Relaxed structures from a DFT study of a C dangling bond (backed by three C, a C on a Si site of the top layer) near the interface of SiO2 on the polar faces of 4H-SiC (model 4)

They can include metastable forms and reference structures, such as a clean host or a free molecule. Learned potentials proposed many of the starting structures, and made any amorphous part.

A reaction's end (C92H9O63Si118, net moment 1 μB), relaxed in r2SCAN:
282
Lattice="11.0972 0 0 -0.4268 11.089 0 -0.2095 -0.4619 25.8273" pbc="T T T"
C 8.886 4.114 0.645
C 10.213 9.209 0.552
C 1.645 0.388 0.706
C 9.738 1.118 0.715
C 6.713 1.913 0.685
C 0.763 3.324 0.706
C 7.176 9.96 0.683
C 4.181 10.66 0.738
C 3.769 2.569 0.824
C 5.921 4.711 0.806
C 2.946 5.529 0.773
C -0.044 6.274 0.757
C 8.046 7.027 0.788
C 5.071 7.731 0.822
C 2.183 8.555 0.76
Si 6.315 0.148 1.253
Si 0.351 1.603 1.338
Si 8.451 2.366 1.295
Si 2.479 3.812 1.35
Si 10.594 4.563 1.337
Si 1.679 6.782 1.299
Si 9.769 7.515 1.304
Si 0.804 9.742 1.305
Si 8.92 10.454 1.254
Si 3.349 0.836 1.37
Si 7.628 5.299 1.368
Si 4.645 6.001 1.357
Si 6.771 8.234 1.378
Si 5.446 3.051 1.511
Si 3.842 8.966 1.509
C 6.349 0.125 3.193
C 0.364 1.595 3.229
C 8.471 2.345 3.209
C 10.603 4.553 3.232
C 1.662 6.786 3.215
C 9.765 7.52 3.214
C 0.796 9.721 3.21
C 8.912 10.457 3.18
C 3.355 0.842 3.261
C 5.477 3.056 3.345
C 2.49 3.809 3.25
C 7.625 5.29 3.259
C 4.656 6.013 3.26
C 6.776 8.253 3.263
C 3.81 8.982 3.344
Si 9.75 1.1 3.836
Si -0.053 6.287 3.842
Si 10.184 9.235 3.844
Si 7.202 9.982 3.843
Si 1.642 0.358 3.86
Si 6.78 1.829 3.881
Si 3.759 2.569 3.905
Si 0.783 3.321 3.863
Si 8.904 4.058 3.868
Si 5.925 4.795 3.906
Si 2.932 5.538 3.859
Si 8.062 7.02 3.868
Si 5.086 7.739 3.909
Si 2.076 8.494 3.877
Si 4.229 10.722 3.889
C 9.75 1.1 5.737
C 0.785 3.317 5.75
C 2.929 5.539 5.747
C -0.059 6.28 5.737
C 10.182 9.239 5.739
C 7.199 9.981 5.744
C 1.644 0.361 5.75
C 6.779 1.834 5.771
C 3.774 2.574 5.779
C 8.904 4.053 5.758
C 5.925 4.796 5.781
C 8.055 7.016 5.758
C 5.074 7.75 5.783
C 2.07 8.498 5.76
C 4.222 10.72 5.772
Si 8.054 0.606 6.398
Si 5.069 1.348 6.408
Si 2.064 2.091 6.389
Si 10.18 2.821 6.391
Si 7.204 3.56 6.405
Si 4.209 4.304 6.386
Si 1.218 5.044 6.37
Si 9.333 5.78 6.381
Si 6.347 6.52 6.405
Si 3.357 7.262 6.386
Si 0.362 8.005 6.38
Si 8.475 8.746 6.379
Si 5.499 9.484 6.401
Si 2.506 10.225 6.386
Si 10.605 10.963 6.377
C -0.065 -0.119 8.272
C 8.049 0.608 8.298
C 5.069 1.344 8.303
C 2.068 2.1 8.275
C 10.179 2.819 8.297
C 7.204 3.561 8.305
C 4.213 4.299 8.268
C 1.219 5.043 8.257
C 9.326 5.778 8.275
C 6.334 6.52 8.29
C 3.356 7.261 8.274
C 0.36 8.006 8.276
C 8.469 8.745 8.275
C 5.495 9.484 8.303
C 2.507 10.226 8.279
Si 1.65 0.378 8.886
Si 9.748 1.094 8.934
Si 6.774 1.839 8.938
Si 3.782 2.579 8.892
Si 0.788 3.332 8.91
Si 8.913 4.058 8.932
Si 5.912 4.79 8.909
Si 2.931 5.526 8.877
Si -0.06 6.268 8.884
Si 8.039 7.013 8.891
Si 5.057 7.759 8.917
Si 2.078 8.495 8.889
Si 10.175 9.249 8.89
Si 7.204 9.978 8.934
Si 4.21 10.708 8.934
C 2.935 5.513 10.746
C 1.652 0.389 10.757
C 9.739 1.092 10.841
C 6.773 1.842 10.838
C 3.784 2.572 10.767
C 0.786 3.339 10.809
C 8.916 4.063 10.839
C 5.904 4.785 10.794
C -0.055 6.267 10.759
C 8.032 7.011 10.761
C 5.053 7.762 10.814
C 2.078 8.49 10.767
C 10.178 9.253 10.769
C 7.203 9.981 10.839
C 4.207 10.703 10.846
Si 9.757 7.51 11.33
Si 0.804 9.748 11.349
Si 3.355 0.873 11.427
Si 0.357 1.605 11.406
Si 5.466 3.059 11.439
Si 2.515 3.789 11.406
Si 7.606 5.286 11.42
Si 4.62 6.026 11.399
Si 1.663 6.745 11.358
Si 6.772 8.253 11.431
Si 6.347 0.12 11.483
Si 8.476 2.346 11.492
Si 10.622 4.58 11.496
Si 3.755 8.973 11.478
Si 8.91 10.446 11.515
C 9.751 7.506 13.147
C 1.701 6.685 13.203
C 0.847 9.791 13.185
C 0.338 1.61 13.258
C 2.648 3.649 13.332
C 7.564 5.272 13.304
C 4.599 6.032 13.272
C 6.78 8.249 13.323
C 6.344 0.124 13.389
C 3.392 1.048 13.38
C 8.448 2.362 13.414
C 5.28 3.006 13.383
C 10.654 4.6 13.506
C 3.733 8.978 13.453
C 8.919 10.417 13.545
C 3.771 2.573 13.624
Si 8.098 7.016 13.824
Si 1.635 0.407 13.862
Si 5.805 4.777 13.909
Si 2.939 5.455 13.894
Si 0.003 6.475 13.942
Si 5.09 7.712 13.931
Si 1.901 8.422 13.929
Si 10.35 9.104 13.941
Si 9.767 1.116 14.005
Si 6.719 1.863 14.027
Si 0.861 3.269 13.968
Si 8.862 4.112 14.032
Si 4.187 10.753 13.97
Si 7.139 9.942 14.069
C 0.381 8.016 15.153
O 8.431 6.988 15.435
O 1.378 0.35 15.493
O 5.649 4.912 15.537
O 2.82 5.421 15.527
O 5.379 7.518 15.544
O 10.023 1.25 15.631
O 0.894 2.989 15.603
O 4.236 10.642 15.621
O 6.909 1.945 15.655
O 8.607 4.359 15.658
O 6.768 9.886 15.702
H 3.411 2.355 16.081
Si 0.452 1.518 16.185
H 0.383 8.08 16.234
H 3.593 0.896 16.479
Si 8.457 5.758 16.499
Si 5.611 6.226 16.515
Si 5.457 10.224 16.63
O 3.299 1.75 16.823
Si 2.901 5.531 17.142
Si 6.742 1.881 17.264
O 7.044 6.04 17.303
O 9.787 5.77 17.403
O 1.444 6.144 17.531
O 4.302 6.322 17.469
O 6.189 0.404 17.57
O 5.655 2.989 17.677
O 0.485 1.445 17.768
O 4.891 9.2 17.771
O 3.211 4.178 17.966
O 8.065 1.965 18.217
Si -0.022 6.241 18.241
O -0.355 7.794 18.588
Si 4.487 3.468 18.688
O 10.484 10.407 19.196
Si 0.231 0.9 19.255
Si 4.58 9.644 19.318
O 3.926 -0.244 19.421
O 0.057 5.263 19.549
O 3.815 2.329 19.567
Si -0.022 8.974 19.644
O 5.36 4.381 19.742
Si 8.509 1.976 19.794
O 1.581 9.033 19.778
O 10.132 1.816 19.868
O 5.953 10.042 20.013
O 1.604 0.981 20.107
Si 3.222 0.992 20.184
O 2.26 6.491 20.231
O 4.03 8.397 20.201
O 7.897 3.384 20.363
Si 2.532 8.042 20.634
O 7.979 0.767 20.755
Si 1.099 5.469 20.753
Si 6.427 3.899 20.871
O 8.24 9.26 20.936
O 10.578 8.495 21.111
Si 7.072 10.354 21.094
O 1.823 4.165 21.392
O 5.817 2.592 21.602
O 8.583 6.743 21.735
O 3.662 1.047 21.761
Si 9.15 8.257 21.805
O 6.556 5.125 21.915
O 0.406 6.183 22.032
O 2.153 8.219 22.217
Si 4.576 2.144 22.513
O 6.558 10.076 22.61
Si 7.501 6.103 22.766
O 3.782 3.49 22.949
Si 2.451 4.369 22.893
Si 1.398 7.024 23.034
O 2.623 5.95 23.301
O 6.645 7.378 23.386
O 9.181 8.566 23.411
Si 6.253 8.946 23.736
O 5.206 1.531 23.887
O 8.257 5.181 23.909
O 4.645 9.027 23.95
O 7.655 2.55 24.047
O 2.972 -0.349 24.141
O 1.003 1.432 24.105
O 10.122 3.243 24.092
O 1.469 3.931 24.075
O -0.019 10.059 24.072
O 0.332 7.466 24.175
Si 10.375 8.679 24.513
Si 8.657 3.727 24.581
Si 1.476 0.002 24.676
Si 0.477 2.845 24.686
Si 6.272 2.273 24.856
Si 3.47 9.622 24.872
O 7.042 9.47 25.056
O 5.74 3.833 25.215
O 2.457 8.324 25.198
H 9.533 0.666 25.442
H 2.773 5.076 25.509
H -0.258 5.795 25.489
H 7.797 6.567 25.525
H 3.626 2.119 25.558
H 4.804 7.275 25.556

A reaction's end (C92H9O63Si118, net moment 1 μB), relaxed in r2SCAN:
282
Lattice="11.0972 0 0 -0.4268 11.089 0 -0.2095 -0.4619 25.8273" pbc="T T T"
C 8.886 4.119 0.641
C 10.215 9.213 0.553
C 1.647 0.391 0.707
C 9.739 1.121 0.715
C 6.714 1.916 0.685
C 0.763 3.327 0.708
C 7.177 9.962 0.679
C 4.182 10.664 0.738
C 3.77 2.573 0.826
C 5.923 4.714 0.808
C 2.948 5.532 0.775
C -0.042 6.277 0.757
C 8.047 7.03 0.786
C 5.072 7.734 0.822
C 2.184 8.558 0.762
Si 6.317 0.15 1.252
Si 0.352 1.606 1.341
Si 8.452 2.37 1.295
Si 10.595 4.567 1.338
Si 1.681 6.786 1.301
Si 9.771 7.518 1.306
Si 0.806 9.745 1.308
Si 8.921 10.457 1.254
Si 3.35 0.84 1.372
Si 2.48 3.815 1.352
Si 7.629 5.303 1.369
Si 4.646 6.005 1.359
Si 6.772 8.237 1.378
Si 5.447 3.055 1.513
Si 3.843 8.969 1.511
C 6.351 0.127 3.193
C 0.365 1.597 3.231
C 8.473 2.348 3.209
C 10.604 4.556 3.232
C 1.664 6.789 3.216
C 9.767 7.523 3.214
C 0.797 9.724 3.212
C 8.914 10.46 3.179
C 3.356 0.845 3.262
C 5.479 3.059 3.346
C 2.492 3.812 3.252
C 7.627 5.293 3.26
C 4.658 6.016 3.262
C 6.778 8.255 3.262
C 3.812 8.985 3.345
Si 9.752 1.103 3.837
Si -0.051 6.29 3.844
Si 10.186 9.238 3.846
Si 7.204 9.985 3.844
Si 1.644 0.361 3.863
Si 6.782 1.832 3.882
Si 3.761 2.572 3.907
Si 0.785 3.324 3.865
Si 8.906 4.061 3.87
Si 5.927 4.797 3.907
Si 2.934 5.541 3.861
Si 8.064 7.024 3.869
Si 5.087 7.742 3.911
Si 2.077 8.497 3.88
Si 4.231 10.725 3.891
C 9.753 1.102 5.738
C 2.931 5.541 5.749
C -0.057 6.282 5.738
C 10.184 9.242 5.74
C 7.202 9.984 5.744
C 1.646 0.364 5.752
C 6.781 1.836 5.771
C 3.776 2.576 5.78
C 0.787 3.32 5.751
C 8.907 4.055 5.759
C 5.927 4.798 5.782
C 8.057 7.019 5.758
C 5.076 7.753 5.784
C 2.073 8.501 5.761
C 4.224 10.723 5.773
Si 8.056 0.608 6.401
Si 5.071 1.35 6.41
Si 2.066 2.093 6.392
Si 10.182 2.823 6.394
Si 7.206 3.562 6.406
Si 4.211 4.307 6.388
Si 1.22 5.046 6.373
Si 9.335 5.782 6.382
Si 6.35 6.522 6.406
Si 3.358 7.265 6.389
Si 0.364 8.008 6.382
Si 8.477 8.749 6.381
Si 5.501 9.486 6.402
Si 2.509 10.228 6.389
Si 10.607 10.966 6.379
C -0.061 -0.117 8.275
C 8.053 0.609 8.3
C 5.072 1.346 8.304
C 2.071 2.102 8.278
C 10.183 2.821 8.3
C 7.207 3.562 8.305
C 4.215 4.302 8.268
C 1.221 5.045 8.259
C 9.329 5.78 8.275
C 6.337 6.522 8.29
C 3.357 7.263 8.277
C 0.362 8.008 8.277
C 8.473 8.748 8.277
C 5.498 9.487 8.303
C 2.509 10.229 8.281
Si 1.653 0.38 8.892
Si 9.752 1.095 8.937
Si 6.778 1.841 8.939
Si 3.784 2.582 8.895
Si 0.791 3.333 8.916
Si 8.915 4.059 8.933
Si 5.916 4.792 8.908
Si 2.932 5.527 8.88
Si -0.058 6.27 8.885
Si 8.042 7.016 8.892
Si 5.06 7.762 8.917
Si 2.08 8.499 8.892
Si 10.178 9.251 8.894
Si 7.206 9.979 8.936
Si 4.213 10.71 8.937
C 2.935 5.512 10.749
C 1.658 0.392 10.762
C 9.745 1.092 10.845
C 6.777 1.842 10.837
C 3.788 2.576 10.767
C 0.79 3.341 10.814
C 8.919 4.064 10.839
C 5.908 4.786 10.792
C -0.055 6.27 10.759
C 8.035 7.014 10.762
C 5.055 7.764 10.812
C 2.078 8.495 10.769
C 10.182 9.256 10.774
C 7.206 9.981 10.841
C 4.21 10.704 10.845
Si 9.759 7.513 11.332
Si 3.362 0.879 11.43
Si 0.364 1.607 11.415
Si 5.469 3.059 11.437
Si 2.521 3.786 11.421
Si 7.61 5.289 11.416
Si 4.622 6.027 11.393
Si 1.663 6.749 11.355
Si 6.773 8.253 11.433
Si 0.808 9.755 11.361
Si 6.349 0.119 11.485
Si 8.481 2.345 11.49
Si 10.625 4.583 11.496
Si 3.757 8.974 11.479
Si 8.912 10.446 11.518
C 1.697 6.696 13.198
C 9.752 7.511 13.151
C 0.849 9.803 13.203
C 3.399 1.026 13.346
C 0.345 1.613 13.271
C 2.634 3.665 13.328
C 7.57 5.276 13.302
C 4.6 6.03 13.264
C 6.779 8.244 13.326
C 6.346 0.12 13.389
C 8.461 2.357 13.412
C 5.318 3.011 13.351
C 3.736 8.972 13.45
C 10.65 4.607 13.501
C 8.918 10.414 13.547
C 3.793 2.551 13.813
Si 8.101 7.017 13.828
Si 1.659 0.423 13.877
Si 5.816 4.778 13.883
Si 2.931 5.462 13.877
Si 0.003 6.478 13.941
Si 5.087 7.708 13.929
Si 1.904 8.427 13.932
Si 10.352 9.107 13.946
Si 9.773 1.108 14.006
Si 6.732 1.858 14.015
Si 0.857 3.283 13.975
Si 8.866 4.109 14.024
Si 4.186 10.75 13.979
Si 7.136 9.937 14.074
O 3.793 2.447 15.213
C 0.384 8.014 15.158
O 8.428 6.976 15.442
O 1.445 0.428 15.518
O 5.615 4.875 15.522
O 2.809 5.441 15.513
O 5.365 7.487 15.545
O 10.025 1.213 15.64
O 6.927 1.93 15.645
O 0.833 3.029 15.617
H 4.251 3.204 15.604
O 8.601 4.344 15.649
O 4.235 10.607 15.614
O 6.762 9.858 15.703
Si 0.441 1.542 16.181
H 0.387 8.072 16.239
Si 8.447 5.737 16.494
Si 5.589 6.193 16.508
Si 5.437 10.195 16.622
Si 2.878 5.495 17.126
Si 6.712 1.845 17.241
H 3.225 0.965 17.255
O 7.024 5.998 17.288
O 9.763 5.737 17.418
O 1.424 6.093 17.538
O 4.288 6.264 17.477
O 6.217 0.358 17.573
O 5.527 2.884 17.596
O 0.528 1.467 17.77
O 4.859 9.178 17.769
O 3.188 4.106 17.903
O 8.008 2.014 18.216
Si -0.041 6.207 18.247
O -0.363 7.764 18.579
Si 4.462 3.439 18.673
O 10.492 10.383 19.148
Si 0.229 0.877 19.236
Si 4.586 9.602 19.325
O 3.959 -0.271 19.51
O 3.762 2.295 19.526
O 0.034 5.239 19.564
Si -0.018 8.954 19.62
O 5.38 4.333 19.689
O 1.586 9.008 19.745
O 10.106 1.774 19.834
Si 8.487 1.97 19.781
O 5.986 9.95 19.994
O 1.588 0.939 20.118
Si 3.206 0.969 20.209
O 2.24 6.468 20.23
O 4.029 8.349 20.195
O 7.909 3.381 20.382
Si 2.524 8.02 20.621
O 7.926 0.765 20.726
Si 1.079 5.453 20.765
Si 6.431 3.893 20.859
O 8.284 9.298 20.947
O -0.505 8.483 21.095
Si 7.07 10.34 21.083
O 1.814 4.156 21.406
O 5.796 2.6 21.59
O 8.573 6.757 21.719
O 3.629 1.087 21.782
Si 9.165 8.262 21.802
O 6.544 5.14 21.88
O 0.393 6.173 22.044
O 2.139 8.215 22.2
Si 4.569 2.166 22.525
O 6.549 10.068 22.598
Si 7.493 6.108 22.748
Si 2.449 4.377 22.903
O 3.793 3.52 22.962
Si 1.391 7.027 23.032
O 2.619 5.959 23.3
O 6.638 7.376 23.378
O 9.191 8.558 23.409
Si 6.248 8.945 23.732
O 5.207 1.542 23.887
O 8.247 5.178 23.886
O 4.641 9.03 23.948
O 7.656 2.551 24.044
O 2.971 -0.346 24.141
O 1.003 1.437 24.106
O 10.123 3.251 24.089
O 1.472 3.936 24.087
O -0.02 10.065 24.073
O 0.336 7.472 24.179
Si 10.378 8.683 24.517
Si 8.656 3.732 24.575
Si 1.475 0.006 24.678
Si 0.476 2.848 24.69
Si 6.275 2.277 24.859
Si 3.469 9.625 24.874
O 7.041 9.468 25.05
O 5.746 3.838 25.216
O 2.457 8.328 25.2
H 9.536 0.67 25.442
H 2.776 5.08 25.512
H -0.256 5.798 25.49
H 7.799 6.568 25.523
H 3.627 2.123 25.559
H 4.803 7.278 25.557

A reaction's end (C92H9O63Si118, net moment 1 μB), relaxed in r2SCAN:
282
Lattice="11.0972 0 0 -0.4268 11.089 0 -0.2095 -0.4619 25.8273" pbc="T T T"
C 8.887 4.118 0.643
C 10.215 9.212 0.551
C 1.647 0.391 0.707
C 9.74 1.121 0.716
C 6.715 1.915 0.685
C 0.764 3.327 0.708
C 7.178 9.962 0.682
C 4.182 10.663 0.738
C 3.771 2.572 0.826
C 5.923 4.714 0.809
C 2.949 5.532 0.774
C -0.041 6.277 0.758
C 8.048 7.03 0.788
C 5.073 7.734 0.822
C 2.184 8.558 0.761
Si 6.317 0.149 1.255
Si 0.353 1.606 1.343
Si 8.454 2.369 1.296
Si 10.596 4.567 1.34
Si 1.682 6.785 1.302
Si 9.772 7.518 1.307
Si 0.806 9.745 1.308
Si 8.922 10.457 1.256
Si 3.351 0.839 1.374
Si 2.482 3.815 1.353
Si 7.63 5.302 1.371
Si 4.647 6.005 1.36
Si 6.773 8.236 1.38
Si 5.447 3.054 1.514
Si 3.844 8.969 1.512
C 6.353 0.126 3.194
C 0.367 1.597 3.232
C 8.475 2.348 3.21
C 10.607 4.556 3.234
C 1.666 6.789 3.217
C 9.769 7.523 3.215
C 0.799 9.723 3.212
C 8.916 10.46 3.181
C 3.358 0.844 3.263
C 5.48 3.058 3.347
C 2.494 3.812 3.253
C 7.629 5.292 3.261
C 4.659 6.016 3.262
C 6.78 8.255 3.264
C 3.813 8.984 3.345
Si 9.755 1.102 3.84
Si -0.049 6.29 3.847
Si 10.188 9.237 3.849
Si 7.207 9.984 3.846
Si 1.646 0.36 3.866
Si 6.784 1.831 3.883
Si 3.762 2.572 3.909
Si 0.787 3.323 3.868
Si 8.908 4.06 3.872
Si 5.929 4.796 3.908
Si 2.935 5.541 3.863
Si 8.066 7.023 3.872
Si 5.089 7.741 3.913
Si 2.079 8.497 3.882
Si 4.232 10.724 3.893
C 9.756 1.101 5.741
C -0.053 6.282 5.741
C 10.188 9.241 5.743
C 7.205 9.983 5.746
C 1.649 0.362 5.754
C 6.785 1.836 5.77
C 3.777 2.576 5.782
C 0.79 3.318 5.754
C 8.91 4.054 5.76
C 5.929 4.797 5.782
C 2.933 5.542 5.75
C 8.061 7.018 5.759
C 5.078 7.752 5.785
C 2.075 8.5 5.763
C 4.226 10.722 5.774
Si 8.059 0.608 6.402
Si 5.075 1.351 6.408
Si 2.068 2.09 6.396
Si 10.185 2.822 6.396
Si 7.209 3.562 6.407
Si 4.212 4.308 6.39
Si 1.223 5.046 6.377
Si 9.339 5.782 6.386
Si 6.353 6.521 6.405
Si 3.36 7.265 6.394
Si 0.368 8.007 6.39
Si 8.482 8.748 6.385
Si 5.504 9.486 6.404
Si 2.51 10.226 6.394
Si 10.611 10.964 6.385
C -0.056 -0.119 8.282
C 8.057 0.61 8.301
C 5.077 1.349 8.299
C 2.072 2.096 8.284
C 10.186 2.82 8.302
C 7.211 3.563 8.305
C 4.215 4.304 8.272
C 1.224 5.043 8.263
C 9.335 5.78 8.278
C 6.342 6.52 8.286
C 3.359 7.264 8.28
C 0.368 8.007 8.285
C 8.479 8.747 8.28
C 5.502 9.487 8.302
C 2.512 10.226 8.286
Si 1.657 0.371 8.905
Si 9.757 1.094 8.94
Si 6.782 1.842 8.936
Si 3.788 2.58 8.887
Si 0.794 3.331 8.917
Si 8.92 4.06 8.934
Si 5.918 4.793 8.907
Si 2.932 5.533 8.889
Si -0.051 6.27 8.896
Si 8.046 7.014 8.891
Si 5.065 7.759 8.915
Si 2.083 8.497 8.912
Si 10.186 9.25 8.908
Si 7.211 9.977 8.937
Si 4.216 10.714 8.935
C 1.662 0.378 10.784
C 9.749 1.091 10.847
C 6.781 1.845 10.838
C 3.791 2.575 10.76
C 0.795 3.336 10.819
C 8.924 4.064 10.84
C 5.909 4.784 10.795
C 2.932 5.52 10.761
C -0.045 6.268 10.77
C 8.037 7.01 10.757
C 5.064 7.76 10.797
C 2.09 8.494 10.788
C 10.192 9.254 10.788
C 7.212 9.981 10.837
C 4.215 10.715 10.835
Si 9.762 7.508 11.335
Si 3.366 0.877 11.423
Si 0.369 1.598 11.416
Si 5.47 3.058 11.422
Si 2.526 3.792 11.397
Si 7.613 5.288 11.413
Si 4.623 6.035 11.389
Si 1.664 6.764 11.402
Si 6.776 8.251 11.427
Si 0.82 9.732 11.413
Si 6.354 0.116 11.478
Si 8.487 2.345 11.488
Si 10.629 4.582 11.502
Si 3.782 8.981 11.489
Si 8.916 10.443 11.527
C 9.745 7.496 13.14
C 1.69 6.695 13.25
C 0.353 1.601 13.277
C 2.654 3.659 13.312
C 7.567 5.267 13.302
C 4.603 6.041 13.261
C 6.794 8.242 13.316
C 0.86 9.779 13.263
C 6.362 0.13 13.38
C 3.409 1.048 13.365
C 8.46 2.359 13.413
C 5.298 3.009 13.36
C 3.804 9 13.386
C 10.652 4.588 13.505
C 8.916 10.42 13.545
C 3.781 2.577 13.706
Si 8.102 7.017 13.822
Si 1.661 0.391 13.881
Si 0.857 3.272 13.939
Si 5.813 4.794 13.872
Si 2.931 5.487 13.876
Si 5.093 7.735 13.907
Si 9.776 1.106 13.998
Si 6.742 1.847 14.005
Si 8.867 4.105 14.021
Si -0.016 6.485 13.984
Si 10.337 9.077 13.99
Si 4.212 10.735 13.957
Si 1.924 8.418 14.138
Si 7.144 9.936 14.059
C 0.221 7.96 15.205
O 3.791 2.594 15.323
O 8.372 6.965 15.443
O 1.498 0.429 15.537
O 5.576 4.846 15.52
O 2.816 5.354 15.516
O 5.373 7.477 15.526
O 10.059 1.27 15.635
O 6.897 1.949 15.641
H 2.874 2.81 15.64
O 1.02 2.983 15.603
H 4.402 3.304 15.643
O 8.603 4.335 15.649
O 4.248 10.661 15.603
O 6.762 9.862 15.691
Si 0.476 1.522 16.182
H 0.292 8.041 16.279
Si 8.433 5.731 16.489
Si 5.58 6.193 16.494
Si 5.439 10.205 16.605
Si 2.869 5.519 17.121
Si 6.712 1.848 17.241
O 7.002 5.964 17.284
O 9.739 5.735 17.43
O 1.411 6.099 17.526
O 4.278 6.281 17.466
O 6.228 0.36 17.569
O 5.51 2.878 17.591
O 0.574 1.475 17.771
O 4.867 9.188 17.756
O 3.193 4.11 17.879
O 8.004 2.029 18.214
Si -0.057 6.213 18.238
O -0.381 7.763 18.594
Si 4.456 3.446 18.677
O 10.486 10.393 19.137
Si 0.232 0.883 19.234
Si 4.57 9.621 19.303
O 3.923 -0.26 19.447
O 3.731 2.293 19.492
O 0.04 5.237 19.55
Si -0.031 8.962 19.62
O 5.375 4.332 19.692
O 1.573 9.011 19.744
O 10.11 1.792 19.81
Si 8.49 1.976 19.778
O 5.942 10.01 20.008
O 1.578 0.941 20.133
Si 3.198 0.967 20.198
O 2.246 6.471 20.217
O 4.019 8.368 20.178
O 7.909 3.385 20.382
Si 2.519 8.025 20.611
O 7.952 0.764 20.725
Si 1.08 5.459 20.752
Si 6.433 3.896 20.862
O 8.242 9.271 20.929
O 10.575 8.514 21.1
Si 7.058 10.347 21.082
O 1.811 4.16 21.396
O 5.797 2.597 21.581
O 8.58 6.753 21.725
O 3.649 1.076 21.761
Si 9.15 8.268 21.8
O 6.543 5.143 21.88
O 0.392 6.185 22.025
O 2.141 8.217 22.191
Si 4.571 2.161 22.52
O 6.552 10.079 22.603
Si 7.494 6.11 22.751
O 3.786 3.513 22.946
Si 2.444 4.376 22.896
Si 1.387 7.031 23.023
O 2.613 5.958 23.291
O 6.638 7.382 23.372
O 9.181 8.573 23.405
Si 6.249 8.95 23.734
O 5.208 1.544 23.883
O 8.242 5.177 23.889
O 4.641 9.034 23.945
O 7.655 2.552 24.043
O 2.971 -0.344 24.14
O 1.003 1.437 24.105
O 10.123 3.253 24.09
O 1.47 3.934 24.08
O -0.02 10.066 24.072
O 0.328 7.474 24.166
Si 10.373 8.687 24.513
Si 8.655 3.732 24.578
Si 1.475 0.007 24.68
Si 0.476 2.848 24.691
Si 6.275 2.278 24.86
Si 3.468 9.626 24.874
O 7.041 9.468 25.053
O 5.745 3.838 25.216
O 2.454 8.329 25.197
H 9.538 0.669 25.443
H 2.776 5.079 25.511
H -0.255 5.798 25.49
H 7.8 6.569 25.524
H 3.626 2.122 25.56
H 4.806 7.278 25.557
